Relaxed structures from a DFT study of interstitial H near the interface of Hf0.5Zr0.5O2/SiO2 on Si(001)

They can include metastable forms and reference structures, such as a clean host or a free molecule. Learned potentials proposed many of the starting structures, and made any amorphous part.

A periodic cell (H9Hf34O260Si244Zr32, charge -1), relaxed in HSE06:
579
Lattice="10.8885 10.8885 0 -10.8885 10.8885 0 1.0861 -0.355 38.0228" pbc="T T T"
O -2.575 8.092 0.244
O -8.027 13.6 0.179
O 2.846 13.596 0.168
O -2.559 18.997 0.235
Si -1.431 9.243 0.285
Si -6.857 14.731 0.3
Si 4.028 14.715 0.277
Si -1.414 20.147 0.273
Si 1.597 1.717 0.424
Si 1.986 7.023 0.377
Si -6.776 9.382 0.447
Si 4.095 9.359 0.411
Si 1.589 12.591 0.411
Si 2.016 17.93 0.378
Si -3.69 6.948 0.513
Si -3.676 17.853 0.503
Si -1.706 3.563 0.627
Si -3.381 12.676 0.587
Si 7.516 12.669 0.573
Si -1.708 14.45 0.63
Si 0.241 8.129 1.563
Si -8.058 10.935 1.635
Si 2.826 10.917 1.616
Si 0.252 19.022 1.554
Si 3.02 5.447 1.729
Si 5.631 8.18 1.745
Si -2.411 10.891 1.725
Si 8.486 10.893 1.724
Si 5.672 13.648 1.653
Si -5.215 13.661 1.673
Si 3.031 16.329 1.716
Si -2.579 5.366 1.818
Si -5.254 8.176 1.764
Si -2.575 16.264 1.812
Si 0.103 2.748 1.864
Si 0.104 13.628 1.858
Si -1.104 6.778 3.01
Si -9.357 9.521 3.007
Si 1.527 9.52 3.005
Si 7.032 9.557 3.047
Si 4.27 12.246 2.973
Si -6.616 12.259 2.99
Si -1.096 17.671 3.003
Si 1.559 4.144 3.079
Si -6.551 6.782 3.134
Si 4.34 6.79 3.129
Si -3.856 9.558 3.059
Si 1.562 15.029 3.067
Si -1.104 1.28 3.201
Si -3.97 4.085 3.162
Si -1.107 12.167 3.199
Si -3.962 14.988 3.168
Si -2.542 2.694 4.443
Si -7.977 8.176 4.393
Si -2.484 8.152 4.381
Si 2.912 8.179 4.39
Si -5.26 10.904 4.393
Si 5.629 10.902 4.384
Si -7.96 13.617 4.389
Si -2.539 13.586 4.443
Si 2.93 13.611 4.376
Si 0.217 16.361 4.443
Si -2.483 19.042 4.373
Si -5.247 5.45 4.541
Si 0.212 5.474 4.45
Si -10.631 10.823 4.502
Si 0.256 10.823 4.501
Si -5.248 16.347 4.541
Si -1.159 4.079 5.779
Si 4.251 4.072 5.81
Si -3.834 6.821 5.809
Si 1.568 6.834 5.785
Si -6.604 9.531 5.767
Si -1.153 9.485 5.802
Si 4.285 9.533 5.764
Si -9.283 12.248 5.794
Si -3.907 12.242 5.787
Si 1.606 12.249 5.789
Si 6.979 12.238 5.784
Si -1.155 14.969 5.777
Si 4.249 14.954 5.806
Si -3.832 17.714 5.807
Si 1.567 17.72 5.785
Si -1.154 20.374 5.799
Si 0.212 2.717 7.138
Si 2.909 5.463 7.142
Si -5.228 8.179 7.143
Si 5.661 8.182 7.141
Si -2.526 10.875 7.119
Si 8.362 10.874 7.118
Si -5.252 13.608 7.146
Si 0.214 13.606 7.135
Si 5.636 13.606 7.144
Si 2.91 16.348 7.14
Si -2.497 5.438 7.17
Si 0.207 8.147 7.171
Si -7.937 10.895 7.166
Si 2.952 10.897 7.163
Si -2.496 16.328 7.167
Si 0.205 19.035 7.169
Si -1.174 1.352 8.479
Si -3.891 4.072 8.502
Si 1.559 4.106 8.495
Si -6.595 6.799 8.495
Si -1.146 6.797 8.542
Si 4.294 6.802 8.495
Si -9.319 9.519 8.502
Si -3.862 9.537 8.507
Si 1.571 9.521 8.502
Si 7.026 9.538 8.507
Si -1.172 12.242 8.478
Si -6.576 12.258 8.529
Si 4.312 12.258 8.529
Si -3.889 14.962 8.502
Si 1.559 14.994 8.495
Si -1.146 17.686 8.542
Si 2.951 2.776 9.844
Si 0.169 10.861 9.832
Si 11.056 10.86 9.833
Si 2.952 13.665 9.844
Si -5.241 5.437 9.866
Si 0.209 5.433 9.892
Si 5.647 5.439 9.865
Si -7.937 8.172 9.862
Si -2.523 8.168 9.884
Si 2.952 8.174 9.863
Si 8.366 8.169 9.884
Si -5.195 10.904 9.875
Si 5.694 10.905 9.876
Si -2.54 13.588 9.859
Si 8.348 13.587 9.86
Si 0.209 16.322 9.892
Si 1.559 1.371 11.079
Si 1.559 12.26 11.078
Si -1.204 4.077 11.203
Si -3.903 6.807 11.225
Si 1.585 6.814 11.222
Si 6.986 6.809 11.225
Si -6.535 9.526 11.203
Si 4.355 9.527 11.203
Si -1.205 14.966 11.202
Si 1.585 17.703 11.222
Si 4.315 4.099 11.276
Si -1.183 9.532 11.268
Si 9.705 9.532 11.269
Si -3.862 12.241 11.292
Si 7.026 12.241 11.293
Si 4.315 14.988 11.277
Si 0.173 2.647 12.441
Si -7.923 10.967 12.407
Si 2.966 10.968 12.406
Si 0.172 13.536 12.439
Si -2.553 5.455 12.581
Si 2.966 5.513 12.612
Si -5.207 8.174 12.638
Si 0.22 8.168 12.582
Si 5.681 8.175 12.639
Si -2.553 16.345 12.58
Si 2.966 16.402 12.612
Si 0.22 19.056 12.582
Si -2.557 10.844 12.702
Si 8.331 10.844 12.703
Si -5.212 13.614 12.664
Si 5.677 13.614 12.665
Si 1.532 4.039 13.712
Si 1.666 9.601 13.749
Si 1.53 14.928 13.709
Si -9.222 9.6 13.751
Si -1.159 6.812 13.931
Si -6.612 12.199 13.931
Si -1.105 12.207 13.934
Si 4.276 12.199 13.932
Si 9.784 12.206 13.936
Si -1.16 17.701 13.932
Si -3.88 15.008 14.035
Si 7.009 15.006 14.036
Si -6.637 6.921 14.057
Si 4.252 6.92 14.057
Si -3.883 9.473 14.154
Si 7.005 9.473 14.155
Si 2.623 2.518 15.076
Si 0.043 5.176 15.068
Si 2.622 13.408 15.073
Si 0.043 16.065 15.067
Si 0.562 0.182 15.17
Si -2.166 2.961 15.2
Si -7.609 8.779 15.227
Si 3.279 8.778 15.224
Si -5.788 10.401 15.231
Si 5.099 10.4 15.232
Si 0.562 11.072 15.168
Si -2.167 13.852 15.197
Si -5.036 5.768 15.326
Si 5.852 5.768 15.328
Si -2.643 7.843 15.473
Si 8.245 7.843 15.473
O 1.562 1.395 15.599
O 1.562 12.284 15.599
O -1.05 4.08 15.665
O -1.05 14.97 15.664
O -3.822 6.763 15.769
O 7.066 6.763 15.771
H 0.828 5.801 16.154
H 0.829 16.689 16.152
O 3.045 3.322 16.42
O 3.044 14.219 16.413
O -2.715 13.091 16.533
O 8.177 13.086 16.536
O 0.326 10.256 16.57
H -5.507 10.829 16.631
H 5.38 10.828 16.632
O 0.328 21.146 16.575
O 5.119 5.417 16.737
O 2.503 8.669 16.695
O 5.119 16.306 16.735
O 2.505 19.561 16.698
O -1.971 8.102 16.955
O -1.97 18.994 16.954
Si 1.299 9.378 17.547
Si 1.301 20.268 17.552
O -4.405 14.463 17.906
O 6.483 14.461 17.9
Si 2.584 3.392 17.97
O -0.844 5.938 18.001
Si -3.025 13.629 18.029
Si 7.864 13.627 18.031
Si 2.586 14.284 17.964
O -0.844 16.829 17.999
O 1.07 4.006 18.087
Si 5.315 4.663 18.145
O 1.071 14.896 18.086
Si 5.317 15.551 18.142
Si -1.092 7.527 18.206
O 0.347 8.263 18.224
Si -1.092 18.417 18.206
O 0.348 19.152 18.225
O -1.661 3.504 18.5
O -1.66 14.393 18.497
O 3.828 4.214 18.637
O -8.238 12.805 18.593
O 2.655 12.804 18.578
O 3.829 15.103 18.634
Si -0.384 4.521 18.659
O -8.912 10.278 18.712
O 1.976 10.278 18.705
Si -0.383 15.411 18.655
O -3.431 12.429 19.001
O 7.454 12.432 19.009
O -4.952 5.584 19.317
O 5.932 5.587 19.32
Si 2.064 11.666 19.544
O -1.861 7.776 19.636
Si -8.826 11.663 19.558
O -1.862 18.666 19.636
O 0.556 1.261 19.929
O 0.558 12.159 19.912
O -4.239 10.118 20.003
O 6.642 10.121 20.011
O -0.167 4.762 20.229
O -0.168 15.654 20.226
Si -3.364 11.47 20.288
Si 7.518 11.472 20.296
O -1.771 11.171 20.467
O 9.111 11.17 20.475
Si -4.509 5.232 20.838
Si -4.511 16.124 20.841
O -7.956 11.508 20.899
O 2.934 11.51 20.886
Si -0.513 1.046 21.097
O -3.062 4.589 21.112
Si -0.506 11.94 21.083
O -3.064 15.477 21.108
Si -1.679 8.026 21.236
Si -1.679 18.917 21.235
Hf -4.889 8.839 21.34
Hf 5.996 8.84 21.348
O -4.521 6.709 21.522
O 6.371 6.712 21.526
O -5.604 15.094 21.484
O 5.286 15.089 21.478
O -0.501 8.98 21.599
O -0.494 19.864 21.595
O 3.258 5.797 21.722
O -3.816 12.131 21.678
O 7.069 12.134 21.686
O 3.265 16.685 21.713
Zr -1.164 15.392 21.85
O -0.857 2.439 21.919
Zr -1.162 4.497 21.854
O -6.736 8.271 21.925
O 4.147 8.271 21.907
O -0.855 13.33 21.91
O -3.019 8.609 22.047
O 7.872 8.613 22.049
O -1.555 6.624 22.092
O -1.557 17.515 22.091
O 2.866 3.183 22.217
O 1.559 7.725 22.198
O 2.864 14.072 22.204
Si 3.897 15.293 22.243
O 1.564 18.611 22.196
Si 3.896 4.408 22.251
Si 3.027 7.228 22.42
O 0.141 11.199 22.37
O 11.01 11.191 22.39
Si 3.03 18.11 22.422
O -5.464 10.297 22.624
O 5.422 10.295 22.635
Hf -7.742 11.966 22.818
Hf 3.142 11.966 22.804
O 0.399 4.815 23.191
Zr 0.694 9.261 23.159
O 0.4 15.71 23.184
Zr 0.697 20.143 23.161
O -8.3 10 23.313
O 2.59 10.004 23.311
Zr -3.295 6.674 23.371
Zr -3.294 17.571 23.375
Hf -4.301 11.779 23.578
Hf 6.586 11.776 23.586
O 4.885 12.845 23.612
O -5.992 12.856 23.614
O 1.59 1.852 23.759
O 1.592 12.742 23.756
O 3.846 4.638 23.903
O -4.415 5.057 23.865
O 3.847 15.52 23.895
O -4.415 15.951 23.865
Hf -0.449 1.58 24.001
O -2.028 4.908 23.971
Hf -0.45 12.475 23.982
O -2.477 12.909 24.034
O 8.415 12.9 24.047
O -2.028 15.802 23.972
O 3.354 7.253 24.089
O -5.003 7.648 24.092
O 5.883 7.656 24.091
O 3.355 18.127 24.089
Hf 1.851 3.859 24.233
Zr -6.445 9.235 24.175
Zr 4.436 9.246 24.191
Hf 1.85 14.749 24.224
O 0.582 7.863 24.717
O 0.588 18.747 24.716
Zr -0.459 6.053 24.793
O -2.159 7.474 24.836
O -0.259 10.669 24.779
O 10.637 10.666 24.805
Zr -0.457 16.942 24.792
O -2.156 18.369 24.84
O -4.647 10.196 24.943
Hf 5.047 5.966 25.039
O 6.242 10.195 24.956
Hf 5.045 16.846 25.04
O -7.174 11.248 25.11
O 3.712 11.237 25.128
Zr -3.38 14.545 25.071
Zr 7.505 14.54 25.074
O 0.124 3.096 25.319
O 0.118 13.991 25.301
O 1.395 5.515 25.498
O 1.395 16.399 25.497
O -4.307 12.61 25.571
O 6.572 12.615 25.567
Zr -6.342 13.118 25.781
Zr 4.536 13.11 25.775
O 2.708 13.931 25.945
O 2.714 3.037 25.952
O -5.302 14.945 25.973
O 5.585 14.943 25.973
Hf 2.151 7.354 26.07
O -7.18 8.8 26.076
O 3.704 8.805 26.094
Hf 2.159 18.232 26.071
O -4.181 6.297 26.375
O 6.713 6.295 26.372
O 3.767 6.084 26.561
O -2.26 9.775 26.578
O 8.627 9.779 26.598
O 3.769 16.96 26.567
O -1.094 6.023 26.664
O -1.086 16.916 26.665
Hf -2.579 7.602 26.849
Hf -0.352 10.479 26.834
Zr 6.821 10.644 26.839
Zr -4.051 10.66 26.818
O 1.472 0.804 26.926
Hf 8.309 7.605 26.856
O 1.269 9.153 26.933
Hf 10.537 10.465 26.854
O 1.469 11.697 26.91
O 1.277 20.033 26.932
O -2.899 3.778 26.967
Zr -7.859 10.498 26.969
Zr 3.02 10.494 26.999
O -2.9 14.666 26.965
O -0.938 1.493 27.129
O -0.954 12.394 27.097
Hf 0.942 2.743 27.236
Hf 0.93 13.633 27.221
O -6.174 11.798 27.394
O 4.711 11.805 27.396
O -4.355 8.828 27.632
O 6.535 8.809 27.633
Zr -4.385 4.951 27.954
Zr -4.388 15.84 27.955
O 1.903 6.915 28.101
O -0.937 7.934 28.115
O 1.912 17.786 28.105
O -0.915 18.83 28.114
O -3.611 12.055 28.233
O 7.279 12.059 28.226
O -0.496 3.945 28.268
O -0.502 14.844 28.263
O 2.254 3.808 28.391
O 2.251 14.67 28.39
Hf -2.012 13.425 28.451
Hf 8.877 13.421 28.455
O -5.969 14.566 28.504
O 4.92 14.575 28.505
Zr 3.358 5.519 28.558
O -2.864 6.195 28.609
Zr 3.364 16.373 28.564
O -2.854 17.08 28.6
Hf -0.929 5.884 28.843
Hf -0.921 16.781 28.834
O -5.677 6.427 28.916
O 5.219 6.427 28.914
O -8.094 9.724 28.938
O -0.29 10.366 28.898
O 10.637 10.352 28.938
O 2.766 9.726 28.977
Zr 0.801 8.543 29.058
Zr 0.843 19.424 29.051
Zr -5.278 12.797 29.275
Zr 5.609 12.791 29.265
O 0.946 1.902 29.44
O 0.887 12.787 29.392
Hf -5.103 8.357 29.47
Hf 5.799 8.352 29.498
O -3.587 14.383 29.474
O 7.301 14.373 29.481
O -5.479 10.489 29.708
O 5.431 10.485 29.671
O -7.145 12.418 29.968
O 3.737 12.407 29.951
O 0.197 6.946 30.188
O 0.217 17.844 30.193
Hf 2.381 3.023 30.297
O -1.65 12.786 30.337
O 9.269 12.776 30.331
Hf 2.336 13.843 30.282
O 2.913 5.146 30.433
O 7.442 8.23 30.426
O 2.913 15.99 30.444
O -3.503 8.231 30.47
Hf -7.278 10.387 30.59
Hf 3.65 10.372 30.611
Zr -0.026 11.399 30.647
Zr 10.915 11.413 30.656
O -1.331 4.674 30.833
O -1.335 15.584 30.837
O 0.8 9.403 30.943
O -6.458 8.503 30.978
O 4.497 8.534 31.034
O 0.957 20.276 30.959
O -5.03 13.403 31.33
O 5.857 13.375 31.322
Zr 7.936 14.148 31.487
Zr -2.967 14.153 31.488
O 1.884 11.852 31.644
O 1.991 0.875 31.687
O 1.081 3.738 31.721
O 1.061 14.614 31.726
Si -3.141 8.425 32.032
Si 7.786 8.432 31.992
O 3.544 3.454 32.122
Si -0.284 4.532 32.051
O 3.512 14.273 32.134
Si -0.297 15.426 32.053
O -3.798 4.946 32.182
O -3.821 15.818 32.185
O -1.634 18.777 32.239
Hf 0.335 18.78 32.223
O -1.69 7.862 32.288
Hf 0.334 7.902 32.255
O 7.58 9.989 32.329
O 2.442 18.114 32.34
O 2.378 7.289 32.365
O -3.401 9.972 32.407
O -1.004 11.046 32.376
O 9.959 11.072 32.391
Zr 2.541 16.082 32.545
Zr 2.557 5.321 32.554
O 2.987 9.837 32.634
Si 4.812 13.445 32.572
Si -6.052 13.536 32.599
O 0.339 5.851 32.711
O -3.075 12.625 32.73
O 7.848 12.62 32.715
O 0.37 16.733 32.711
O 6.633 7.593 32.815
O -7.631 9.87 32.785
O -4.356 7.614 32.857
O 4.2 11.963 32.869
Hf -6.787 7.977 33.035
Si -2.473 11.163 33.02
Si 8.467 11.164 33.004
Si 2.668 11.363 33.014
O -6.621 12.061 32.993
O 4.76 16.86 33.044
O 4.78 6.054 33.106
Si -8.113 11.39 33.08
O -1.079 3.612 33.168
Si -4.486 5.965 33.191
Si 6.42 5.988 33.192
Hf 4.183 8.119 33.206
O -1.089 14.514 33.175
O 5.42 14.133 33.918
O -5.456 14.233 33.949
H 5.114 9.5 34.039
O 0.339 19.621 34.026
O 0.272 8.736 34.055
O 1.944 0.797 34.398
O 1.899 11.681 34.365
O 2.404 5.191 34.511
O 2.468 16.126 34.504
O -3.704 5.844 34.615
O -2.628 10.981 34.643
O 8.305 10.967 34.621
O -3.648 16.736 34.6
Si -0.886 3.447 34.821
Si -0.876 14.342 34.827
O 3.344 7.608 34.944
O 3.457 18.537 34.9
O 0.629 2.884 35.196
O 0.641 13.78 35.186
O 8.813 13.398 35.345
O -1.585 18.358 35.346
O 3.496 2.544 35.446
O -1.261 4.909 35.392
O -1.658 7.471 35.367
O -2.069 13.411 35.352
O 3.497 13.381 35.422
O -1.217 15.807 35.404
Si 1.968 1.959 35.536
Si 2.394 6.442 35.535
Si -0.156 8.132 35.469
Si 1.961 12.818 35.52
Si 5.12 13.641 35.453
Si -5.771 13.704 35.467
Si 2.485 17.38 35.523
Si -0.098 19.041 35.453
Si -2.408 6.056 35.58
Si 7.841 12.126 35.64
O -4.672 12.492 35.615
O 6.233 12.452 35.622
Si -2.367 16.959 35.569
Si -3.064 12.16 35.651
O 0.881 6.952 35.837
O 0.984 17.903 35.83
O -0.091 9.208 36.721
O -5.452 14.695 36.728
O 5.427 14.659 36.698
O -0.062 20.113 36.708
O 1.885 1.256 36.999
O 2.817 5.876 37.009
O 1.874 12.126 36.986
O 2.907 16.803 36.986
O -3.027 5.983 37.084
O 8.188 11.674 37.145
O -2.996 16.896 37.067
H 5.824 9.575 37.225
O -2.731 11.702 37.156
H -0.138 3.643 37.326
H -5.038 9.601 37.263
H -0.142 14.516 37.323
O -6.777 7.902 37.998
O 4.098 7.864 37.989
